Relaxed surfaces of MgHfSc2 (P-6m2)

Miller indices refer to the conventional cell with roughly a = 3.2 Å, c = 10.4 Å. A slab's termination, or an adsorbate's site, needn't be the most stable one. Unless it was free, the lattice is the bulk crystal's, which may come from another functional.

A (20-29) slab (12 Hf, 12 Mg and 24 Sc atoms, net moment 1.6 μB), relaxed in r2SCAN with the first 29 atoms held:
48
Lattice="3.2457 0 0 1.6228 32.86 0 0 0 30.2244" pbc="T T F"
Sc 3.246 15.66 11.71
Mg 3.246 11.02 11.985
Hf 3.246 18.694 12.433
Sc 3.246 31.008 12.607
Sc 1.623 5.659 12.858
Mg 3.246 26.368 12.882
Hf 1.623 1.182 13.33
Sc 1.623 13.496 13.504
Mg 1.623 8.856 13.779
Sc 1.623 21.007 13.755
Hf 1.623 16.53 14.227
Sc 1.623 28.845 14.401
Sc 3.246 3.495 14.652
Mg 1.623 24.204 14.676
Hf 1.623 31.878 15.124
Sc 3.246 11.333 15.298
Sc 3.246 18.843 15.549
Mg 3.246 6.692 15.573
Hf 3.246 14.366 16.021
Sc 3.246 26.681 16.195
Sc 1.623 1.331 16.446
Mg 3.246 22.04 16.47
Hf 3.246 29.714 16.918
Sc 1.623 9.169 17.092
Sc 1.623 16.679 17.343
Mg 1.623 4.528 17.367
Hf 1.623 12.202 17.815
Sc 1.623 24.517 17.989
Sc 1.623 32.027 18.24
Mg 1.623 32.813 7.707
Sc 1.623 2.47 8.977
Mg 3.246 30.658 9.366
Hf 1.623 5.405 9.894
Sc 3.246 0.337 10.788
Sc 3.246 7.783 11.059
Mg 1.623 28.552 11.169
Hf 3.246 3.368 11.507
Hf 1.623 27.678 18.608
Sc 3.246 6.875 18.868
Mg 3.246 2.478 19.027
Sc 3.246 14.466 19.143
Hf 3.246 9.918 19.646
Sc 3.246 29.965 20.013
Mg 1.623 0.468 20.672
Sc 1.623 4.779 20.673
Sc 1.623 12.206 20.935
Hf 1.623 7.856 21.244
Sc 3.246 10.065 22.684

A (10-16) slab (14 Hf, 14 Mg and 28 Sc atoms, net moment 1.9 μB), relaxed in r2SCAN with the first 32 atoms held:
56
Lattice="3.2457 0 0 0 39.7181 0 0 0 28.496" pbc="T T F"
Hf 0 2.768 11.953
Mg 1.623 12.698 11.953
Hf 0 22.627 11.953
Mg 1.623 32.557 11.953
Sc 0 7.268 12.091
Sc 0 27.127 12.091
Sc 1.623 17.333 12.309
Sc 1.623 37.192 12.309
Hf 1.623 0.381 13.437
Mg 0 10.311 13.437
Hf 1.623 20.24 13.437
Mg 0 30.17 13.437
Sc 1.623 4.881 13.575
Sc 1.623 24.74 13.575
Sc 0 14.946 13.793
Sc 0 34.805 13.793
Mg 1.623 7.924 14.921
Hf 0 17.853 14.921
Mg 1.623 27.783 14.921
Hf 0 37.712 14.921
Sc 0 2.494 15.059
Sc 0 22.353 15.059
Sc 1.623 12.558 15.277
Sc 1.623 32.418 15.277
Mg 0 5.537 16.405
Hf 1.623 15.466 16.405
Mg 0 25.396 16.405
Hf 1.623 35.325 16.405
Sc 1.623 0.106 16.543
Sc 1.623 19.966 16.543
Sc 0 10.171 16.761
Sc 0 30.03 16.761
Mg 0 39.638 7.704
Mg 1.623 37.27 9.053
Sc 1.623 2.244 9.32
Sc 1.623 22.112 9.422
Hf 1.623 5.024 10.621
Hf 1.623 24.875 10.62
Mg 0 34.947 10.553
Sc 0 19.738 10.811
Sc 0 39.598 10.796
Mg 1.623 3.238 17.839
Hf 0 13.04 17.928
Hf 0 32.933 17.931
Sc 0 17.565 18.024
Sc 0 37.455 18.011
Sc 1.623 7.796 18.198
Sc 1.623 27.708 18.163
Mg 0 0.816 19.23
Hf 1.623 10.785 19.249
Hf 1.623 30.656 19.282
Sc 1.623 15.142 19.529
Sc 1.623 35.028 19.553
Mg 1.623 38.172 20.568
Sc 0 12.777 20.962
Sc 0 32.673 20.968

A (20-27) slab (10 Hf, 10 Mg and 20 Sc atoms, net moment 1.5 μB), relaxed in r2SCAN with the first 16 atoms held:
40
Lattice="3.2457 0 0 1.6228 28.7569 0 0 0 25.0763" pbc="T T F"
Sc 3.246 12.217 10.575
Sc 3.246 4.36 10.912
Hf 3.246 15.317 10.914
Mg 3.246 7.647 11.427
Sc 1.623 25.634 11.6
Sc 1.623 17.777 11.937
Hf 1.623 28.734 11.939
Mg 1.623 21.064 12.452
Sc 1.623 10.294 12.625
Sc 1.623 2.437 12.962
Hf 1.623 13.394 12.964
Mg 1.623 5.724 13.476
Sc 3.246 23.711 13.65
Sc 3.246 15.853 13.987
Hf 3.246 26.811 13.989
Mg 3.246 19.141 14.501
Sc 3.246 0.659 7.547
Hf 3.246 3.687 7.996
Sc 1.623 21.412 8.04
Mg 1.623 24.898 8.44
Sc 1.623 14.142 8.597
Sc 1.623 6.227 8.871
Hf 1.623 17.189 8.973
Mg 1.623 9.639 9.434
Sc 3.246 27.524 9.55
Hf 1.623 1.881 9.847
Sc 3.246 19.638 9.983
Mg 3.246 22.932 10.385
Sc 3.246 8.377 14.72
Hf 3.246 11.449 14.914
Sc 3.246 0.528 15.011
Mg 3.246 4.004 15.448
Sc 1.623 21.806 15.632
Hf 1.623 25.015 15.925
Sc 1.623 13.822 16.059
Mg 1.623 17.196 16.322
Sc 1.623 6.649 16.751
Hf 1.623 9.813 16.828
Sc 3.246 27.463 17.023
Mg 1.623 2.092 17.242

A (11-23) slab (14 Hf, 14 Mg and 28 Sc atoms, net moment 1.6 μB), relaxed in r2SCAN with the first 22 atoms held:
56
Lattice="5.6216 0 0 0 23.1221 0 0 0 25.9314" pbc="T T F"
Sc 0.937 7.7 11.072
Sc 3.748 19.261 11.072
Hf 0 4.755 11.494
Hf 2.811 16.316 11.494
Sc 0.937 1.811 11.916
Sc 3.748 13.372 11.916
Mg 2.811 10.194 12.23
Mg 0 21.755 12.23
Sc 3.748 7.017 12.544
Sc 0.937 18.578 12.544
Hf 2.811 4.072 12.966
Hf 0 15.633 12.966
Sc 3.748 1.127 13.388
Sc 0.937 12.688 13.388
Mg 0 9.511 13.702
Mg 2.811 21.072 13.702
Sc 0.937 6.333 14.016
Sc 3.748 17.894 14.016
Hf 0 3.389 14.438
Hf 2.811 14.95 14.438
Sc 0.937 0.444 14.86
Sc 3.748 12.005 14.86
Sc 0.71 15.861 7.64
Sc 3.605 4.581 7.656
Mg 0.099 12.392 8.039
Hf 0.344 6.04 8.754
Hf 3.063 17.574 8.751
Sc 0.894 3.152 8.939
Sc 3.641 14.687 8.932
Sc 3.635 8.056 9.355
Mg 2.783 11.497 9.403
Sc 0.785 19.685 9.426
Mg 5.542 23.089 9.483
Hf 2.715 5.349 10.244
Hf 5.533 16.921 10.206
Sc 3.749 2.489 10.355
Sc 0.891 14.047 10.405
Mg 2.732 22.384 10.737
Mg 5.554 10.802 10.762
Mg 2.732 8.882 15.194
Mg 5.554 20.464 15.169
Sc 0.891 17.219 15.526
Sc 3.749 5.655 15.577
Hf 2.715 2.795 15.687
Hf 5.533 14.345 15.725
Mg 5.542 8.177 16.448
Sc 0.785 11.582 16.506
Mg 2.783 19.769 16.529
Sc 3.635 0.088 16.576
Sc 0.894 4.992 16.992
Sc 3.641 16.579 16.999
Hf 0.344 2.104 17.177
Hf 3.063 13.692 17.181
Mg 0.099 18.874 17.892
Sc 3.605 3.563 18.276
Sc 0.71 15.405 18.291
